Relaxed structures from a DFT study of an interstitial N2 molecule in amorphous In-Ga oxide (In:Ga = 3:1)

They can include metastable forms and reference structures, such as a clean host or a free molecule. Learned potentials proposed many of the starting structures, and made any amorphous part.

A periodic cell (Ga18In54N2O108), relaxed in r2SCAN:
182
Lattice="13.2457 0 0 0 13.2457 0 0 0 13.2457" pbc="T T T"
O 9.962 5.01 0.091
O 1.872 11.266 0.205
In 13.035 11.333 0.18
O 6.562 1.068 0.258
O 3.482 0.205 0.448
Ga 7.076 8.34 0.404
In 12.017 4.987 0.593
In 12.846 1.68 0.674
O 3.456 6.149 0.816
O 11.397 10.04 0.759
O 6.455 3.687 0.961
In 8.081 5.083 1.044
O 3.603 3.249 1.058
O 11.821 13.114 1.072
In 9.706 0.371 1.267
O 9.05 2.425 1.42
O 0.985 5.08 1.441
In 5.291 13.074 1.557
In 12.172 8.243 1.699
O 0.998 8.449 1.834
O 8.535 12.041 1.834
O 3.925 8.758 1.932
In 9.273 10.091 1.864
In 2.132 12.497 1.899
O 1.112 1.129 1.987
Ga 7.23 2.273 1.954
O 12.192 3.325 1.987
In 4.772 4.865 1.988
O 7.331 8.934 2.091
O 11.769 6.257 2.253
O 6.595 5.96 2.358
O 0.284 11.458 2.418
In 2.068 6.78 2.484
In 2.841 2.222 2.656
O 10.288 8.432 2.819
O 9.358 4.936 2.919
O 5.645 11.481 2.903
O 6.588 0.84 2.961
Ga 4.478 10.093 3.005
Ga 0.229 4.301 3.123
O 3.546 0.355 3.169
In 10.389 3.011 3.202
In 11.989 12.622 3.225
O 10.428 0.866 3.319
Ga 10.296 6.521 3.382
O 2.916 11.056 3.431
O 4.357 3.399 3.623
O 3.642 5.928 3.576
In 1.122 9.858 3.554
O 10.64 11.059 3.562
O 7.215 3.238 3.661
In 7.478 12.171 3.659
O 1.595 3.193 3.97
O 0.875 5.811 4.008
In 7.03 8.416 4.02
O 12.628 8.684 4.04
In 7.506 5.23 4.13
O 8.646 7.108 4.318
Ga 11.006 9.46 4.326
O 12.332 3.513 4.417
O 8.041 10.24 4.459
O 5.119 9.222 4.589
In 5.67 2.174 4.659
O 2.086 8.379 4.759
In 3.333 12.576 5.037
O 12.486 0.266 5.069
In 3.032 4.348 5.146
O 11.102 6.284 5.131
In 3.957 7.388 5.055
O 6.055 6.723 5.159
O 9.864 2.917 5.263
O 5.218 0.239 5.369
In 0.428 2.076 5.43
In 0.092 7.063 5.396
O 0.904 11.016 5.433
O 8.429 12.941 5.42
In 10.407 0.826 5.805
O 10.351 9.19 6.03
O 1.909 0.59 6.125
In 11.53 4.291 6.099
O 8.152 5.289 6.234
In 9.495 7.197 6.247
O 4.356 3.086 6.325
O 2.941 6.016 6.344
In 8.94 10.873 6.255
O 6.843 2.355 6.502
In 1.987 9.589 6.603
O 3.582 11.15 6.554
In 6.766 0.148 6.673
O 1.625 3.376 6.721
In 5.26 9.925 6.72
In 0.16 12.426 6.698
O 10.72 12.101 6.814
O 12.101 2.196 6.854
Ga 6.752 6.377 6.856
O 0.256 8.418 6.926
In 8.686 3.336 6.97
O 13.005 5.589 7.036
O 3.946 8.366 7.041
O 6.842 11.181 6.969
O 7.619 7.943 7.296
In 3.008 1.913 7.582
O 9.494 1.492 7.695
Ga 5.814 3.494 7.673
O 5.576 5.367 7.768
O 10.434 4.3 7.872
Ga 1.079 4.606 7.999
In 11.921 8.68 8.138
In 3.864 6.542 8.197
O 10.273 7.361 8.183
O 4.082 0.282 8.349
O 1.623 10.585 8.419
O 8.962 10.541 8.491
Ga 10.504 11.679 8.611
O 6.878 0.123 8.685
O 7.537 3.643 8.736
O 13.202 12.823 8.672
In 11.28 2.349 8.759
In 3.352 11.687 8.845
O 4.811 2.689 8.947
O 2.56 5.133 9.014
In 11.553 5.723 9.023
O 5.009 10.322 8.968
O 11.765 10.446 9.094
In 8.535 8.25 9.214
In 6.936 11.312 9.195
O 13.007 4.218 9.272
N 2.251 7.925 9.311
O 2.036 2.278 9.466
In 8.464 1.144 9.615
O 12.58 7.401 9.694
O 10.195 13.085 9.733
Ga 5.133 0.984 9.823
O 4.949 7.411 9.86
N 1.88 8.652 10.036
In 0.305 11.058 10.045
Ga 8.566 4.459 10.075
O 7.924 6.365 10.121
O 9.657 2.745 10.202
In 0.86 0.702 10.265
In 3.526 3.756 10.296
O 12.35 1.795 10.371
O 7.115 9.431 10.398
Ga 5.165 9.136 10.499
O 10.261 5.258 10.576
O 2.128 12.216 10.578
O 4.998 12.57 10.726
O 6.791 1.327 10.892
O 9.718 8.667 10.983
O 7.739 11.967 11.094
In 0.15 3.5 11.195
In 6.181 6.356 11.273
O 4.32 2.007 11.381
O 5.14 4.628 11.418
Ga 10.862 12.859 11.444
In 0.041 7.522 11.614
O 3.808 9.731 11.603
Ga 8.511 10.344 11.566
O 12.668 12.437 11.58
O 12.952 9.693 11.68
O 7.962 3.974 11.844
O 10.234 11.108 11.773
O 2.168 4.017 11.916
In 9.679 6.699 11.94
Ga 6.437 12.939 12.042
Ga 11.109 9.484 12.124
In 6.151 2.894 12.214
O 13.223 5.467 12.182
In 3.561 11.772 12.204
O 0.962 1.604 12.279
In 9.83 2.983 12.322
O 1.946 7.256 12.353
O 9.894 0.815 12.465
O 5.625 8.031 12.533
O 11.884 3.115 12.69
In 2.878 2.04 12.827
O 11.458 7.656 12.821
Ga 1.943 5.473 13.046
O 7.832 6.741 12.993
In 3.587 8.281 13.204
O 8.422 9.555 13.193
O 5.533 11.738 13.183

A periodic cell (Ga18In54N2O108), relaxed in HSE06:
182
Lattice="13.2457 0 0 0 13.2457 0 0 0 13.2457" pbc="T T T"
O 6.542 0.945 0.084
O 9.976 4.966 0.078
O 1.835 11.315 0.222
In 13.018 11.372 0.197
Ga 7.087 8.289 0.415
O 3.497 0.202 0.483
In 12.016 4.979 0.607
In 12.853 1.686 0.663
O 11.444 10.048 0.744
O 3.446 6.139 0.828
O 6.49 3.596 0.975
In 8.087 5.031 1.003
O 3.592 3.245 1.078
O 11.832 13.141 1.108
In 9.718 0.375 1.296
O 9.054 2.396 1.523
O 0.982 5.09 1.461
In 5.345 13.057 1.457
In 12.171 8.263 1.701
O 1.147 1.173 1.925
O 0.985 8.451 1.881
O 3.916 8.785 1.905
In 9.198 10.084 1.921
O 8.543 12.055 1.852
In 2.136 12.521 1.925
O 12.201 3.333 1.992
In 4.75 4.854 1.986
Ga 7.277 2.353 2.123
O 7.309 8.878 2.103
O 11.741 6.284 2.224
O 6.587 5.877 2.317
In 2.056 6.782 2.484
O 0.299 11.493 2.46
In 2.841 2.232 2.679
O 10.29 8.452 2.807
O 6.545 0.864 2.901
O 9.351 4.936 2.907
O 5.636 11.505 2.854
Ga 4.471 10.111 2.981
Ga 0.239 4.315 3.135
O 3.459 0.373 3.24
In 10.428 3.015 3.219
In 11.995 12.624 3.259
O 10.46 0.867 3.361
Ga 10.286 6.528 3.373
O 2.918 11.059 3.438
O 4.355 3.413 3.636
O 3.63 5.95 3.576
In 1.127 9.874 3.576
O 10.656 11.068 3.557
In 7.436 12.207 3.639
O 7.194 3.254 3.782
O 1.599 3.213 3.987
O 0.853 5.845 4.008
In 7.03 8.45 4.047
In 7.512 5.266 4.106
O 12.629 8.707 4.059
O 8.643 7.125 4.309
Ga 11.004 9.469 4.313
O 12.34 3.531 4.421
O 8.058 10.268 4.372
O 5.112 9.243 4.571
In 5.623 2.187 4.719
O 2.081 8.411 4.803
In 3.948 7.412 5.048
O 12.499 0.283 5.102
O 11.092 6.291 5.122
O 6.061 6.76 5.145
In 3.319 12.585 5.055
In 3.043 4.358 5.155
O 9.883 2.917 5.262
O 5.227 0.23 5.351
In 0.086 7.093 5.401
O 8.392 12.952 5.375
In 0.436 2.108 5.452
O 0.92 11.037 5.466
In 10.396 0.828 5.785
O 10.3 9.198 5.983
O 1.914 0.624 6.15
In 11.544 4.311 6.101
O 8.155 5.28 6.194
In 9.508 7.211 6.239
In 8.932 10.876 6.197
O 4.354 3.084 6.33
O 2.978 6.022 6.334
O 6.834 2.334 6.543
In 1.972 9.61 6.639
O 3.569 11.178 6.57
In 6.76 0.12 6.654
O 1.641 3.401 6.734
In 5.218 9.947 6.701
In 0.221 12.478 6.701
Ga 6.768 6.363 6.827
O 10.63 12.12 6.798
O 12.129 2.249 6.861
In 8.685 3.342 6.942
O 0.237 8.438 6.938
O 6.853 11.113 6.895
O 13.018 5.604 7.025
O 3.953 8.372 7.039
O 7.664 7.888 7.309
In 3.007 1.943 7.605
O 9.525 1.521 7.672
Ga 5.826 3.495 7.701
O 5.587 5.368 7.738
O 10.442 4.314 7.859
Ga 1.09 4.634 8.004
In 3.886 6.538 8.178
O 10.303 7.368 8.172
In 11.95 8.669 8.204
O 4.092 0.308 8.358
O 8.974 10.482 8.46
O 1.68 10.572 8.476
Ga 10.47 11.664 8.587
O 7.011 13.236 8.619
In 11.277 2.367 8.738
O 7.554 3.663 8.713
O 0.002 12.832 8.666
In 3.379 11.714 8.895
O 4.773 2.73 8.954
O 2.588 5.142 9.007
In 11.543 5.718 9.028
O 5.037 10.346 8.961
O 11.786 10.48 9.044
In 7.015 11.228 9.127
In 8.551 8.193 9.223
O 13.037 4.275 9.292
N 2.247 7.9 9.303
In 8.454 1.148 9.55
O 2.049 2.283 9.482
O 12.572 7.377 9.725
O 10.16 13.056 9.734
Ga 5.043 1.029 9.868
O 4.938 7.402 9.853
N 1.883 8.6 10.048
In 0.303 11.081 10.043
Ga 8.552 4.45 10.084
O 7.904 6.334 10.132
O 9.654 2.73 10.173
In 0.858 0.724 10.263
O 12.371 1.842 10.332
In 3.529 3.789 10.331
O 7.115 9.367 10.38
Ga 5.162 9.136 10.459
O 10.243 5.26 10.57
O 2.103 12.23 10.596
O 4.9 12.597 10.732
O 6.744 1.331 10.752
O 9.706 8.644 10.998
O 7.683 11.883 11.068
In 0.167 3.518 11.194
In 6.163 6.348 11.257
O 4.297 2.035 11.405
O 5.189 4.595 11.43
Ga 10.815 12.826 11.445
In 0.042 7.528 11.634
O 3.827 9.699 11.598
O 12.941 9.686 11.631
Ga 8.485 10.292 11.58
O 12.626 12.434 11.587
O 10.196 11.083 11.777
O 7.99 3.911 11.854
O 2.167 4.033 11.931
In 9.707 6.686 11.961
Ga 6.378 12.856 11.969
Ga 11.118 9.49 12.129
In 6.191 2.819 12.21
O 13.22 5.474 12.211
In 3.52 11.736 12.223
O 0.97 1.618 12.265
In 9.881 2.966 12.264
O 1.933 7.266 12.392
O 9.922 0.821 12.496
O 5.636 7.959 12.562
O 11.909 3.115 12.688
O 11.461 7.666 12.819
In 2.872 2.027 12.858
O 7.877 6.714 13.006
Ga 1.927 5.481 13.063
O 5.474 11.655 13.141
In 3.614 8.256 13.199
O 8.403 9.542 13.225

A periodic cell (Ga18In54O108), relaxed in r2SCAN:
180
Lattice="13.2457 0 0 0 13.2457 0 0 0 13.2457" pbc="T T T"
In 3.583 8.338 0.004
O 9.976 5.044 0.109
In 13.062 11.376 0.216
O 6.579 1.117 0.318
O 1.89 11.306 0.276
Ga 7.079 8.377 0.445
O 3.493 0.246 0.504
In 12.039 5.041 0.584
In 12.847 1.731 0.69
O 11.432 10.076 0.764
O 3.439 6.197 0.867
O 6.439 3.735 0.993
O 3.598 3.292 1.107
In 8.077 5.117 1.061
O 11.816 13.16 1.072
In 9.681 0.424 1.263
O 9.035 2.485 1.423
O 0.966 5.14 1.452
In 5.296 13.118 1.61
In 12.186 8.284 1.72
O 8.525 12.086 1.849
O 1.007 8.51 1.887
In 9.263 10.134 1.878
O 1.113 1.186 2.007
Ga 7.218 2.315 1.983
O 12.18 3.378 1.992
In 4.759 4.914 2.035
O 3.917 8.813 1.986
In 2.129 12.548 1.962
O 7.324 8.99 2.126
O 11.744 6.304 2.256
O 6.581 6.009 2.381
In 2.06 6.83 2.519
O 0.277 11.512 2.48
In 2.832 2.272 2.707
O 10.274 8.479 2.827
O 9.337 4.986 2.939
O 6.599 0.878 3.018
O 5.633 11.525 2.957
Ga 0.209 4.36 3.135
Ga 4.449 10.15 3.069
O 3.537 0.407 3.228
In 10.373 3.063 3.208
In 11.946 12.674 3.21
O 10.383 0.92 3.307
Ga 10.274 6.575 3.393
O 2.893 11.112 3.518
O 3.617 5.98 3.637
O 10.61 11.105 3.573
O 7.195 3.284 3.688
O 4.346 3.453 3.675
In 1.099 9.918 3.653
In 7.486 12.209 3.688
O 1.58 3.272 3.997
O 0.835 5.876 4.02
In 6.99 8.467 4.051
O 12.597 8.735 4.055
In 7.483 5.281 4.155
O 8.619 7.162 4.34
Ga 10.975 9.506 4.342
O 12.31 3.562 4.43
O 8.013 10.286 4.495
In 5.651 2.213 4.699
O 5.085 9.281 4.658
O 2.045 8.433 4.857
O 12.457 0.358 5.019
O 11.067 6.338 5.149
In 3.913 7.44 5.127
In 3.295 12.634 5.113
In 3.019 4.399 5.204
O 6.019 6.777 5.19
O 9.842 2.975 5.282
O 5.199 0.279 5.431
In 0.422 2.142 5.446
In 0.068 7.12 5.42
O 8.459 12.956 5.485
O 0.859 11.032 5.559
In 10.394 0.906 5.832
O 10.31 9.255 6.046
O 1.885 0.678 6.117
In 11.503 4.351 6.102
O 8.107 5.34 6.263
In 9.459 7.25 6.271
In 8.903 10.905 6.295
O 4.327 3.123 6.375
O 2.882 6.063 6.417
O 6.82 2.406 6.536
In 6.768 0.197 6.711
O 3.493 11.203 6.657
In 13.207 12.491 6.668
O 1.603 3.433 6.772
In 1.925 9.605 6.762
In 5.202 9.998 6.776
O 12.083 2.197 6.875
Ga 6.699 6.422 6.893
O 0.156 8.485 6.933
O 10.868 12.203 6.869
In 8.658 3.39 7.001
O 6.809 11.233 7.012
O 12.972 5.638 7.056
O 3.917 8.406 7.11
O 7.59 7.98 7.333
In 2.967 1.933 7.627
O 9.472 1.547 7.727
Ga 5.779 3.552 7.712
O 5.503 5.431 7.807
O 10.418 4.353 7.876
Ga 1.053 4.68 8.028
O 10.24 7.418 8.212
In 11.878 8.745 8.198
In 3.785 6.636 8.287
O 4.016 0.306 8.441
O 8.969 10.638 8.485
Ga 10.508 11.724 8.645
O 0.412 12.684 8.637
O 6.868 0.186 8.725
In 11.274 2.438 8.786
O 7.509 3.711 8.763
O 1.851 10.132 8.803
In 3.282 11.687 8.901
O 4.792 2.721 8.986
In 11.532 5.778 9.034
O 5.01 10.383 9.001
O 2.478 5.251 9.11
O 11.819 10.54 9.111
O 12.958 4.238 9.281
In 8.485 8.251 9.258
In 6.907 11.378 9.251
O 2.009 2.356 9.524
In 8.477 1.18 9.661
O 12.612 7.437 9.675
O 10.23 13.14 9.756
Ga 5.122 1.013 9.871
O 4.871 7.468 9.923
Ga 8.527 4.518 10.113
O 7.852 6.399 10.148
In 0.416 10.991 10.095
O 9.655 2.809 10.224
In 0.898 0.694 10.302
O 12.378 1.771 10.34
In 3.515 3.805 10.324
O 7.101 9.474 10.42
Ga 5.105 9.202 10.504
O 10.218 5.341 10.575
O 2.174 12.246 10.677
O 5.053 12.599 10.777
O 6.809 1.37 10.944
O 9.722 8.71 10.987
O 7.776 12.007 11.131
In 0.184 3.503 11.185
In 6.132 6.414 11.319
O 4.322 2.039 11.421
O 5.128 4.665 11.445
Ga 10.903 12.887 11.464
In 0.127 7.547 11.561
Ga 8.537 10.369 11.583
O 12.703 12.437 11.587
O 13.012 9.687 11.693
O 3.808 9.784 11.667
O 10.269 11.13 11.779
O 7.958 4.017 11.884
O 2.182 4.04 11.961
In 9.701 6.754 11.99
Ga 11.158 9.51 12.131
Ga 6.469 12.98 12.089
In 6.146 2.936 12.249
O 0.009 5.502 12.17
O 0.969 1.63 12.302
In 9.836 3.031 12.345
O 2.01 7.285 12.315
In 3.595 11.815 12.268
O 9.911 0.854 12.466
O 5.619 8.05 12.605
O 11.903 3.156 12.675
O 11.502 7.69 12.806
In 2.882 2.076 12.873
O 7.856 6.789 13.032
Ga 1.951 5.519 13.059
O 8.43 9.586 13.215
O 5.566 11.788 13.24
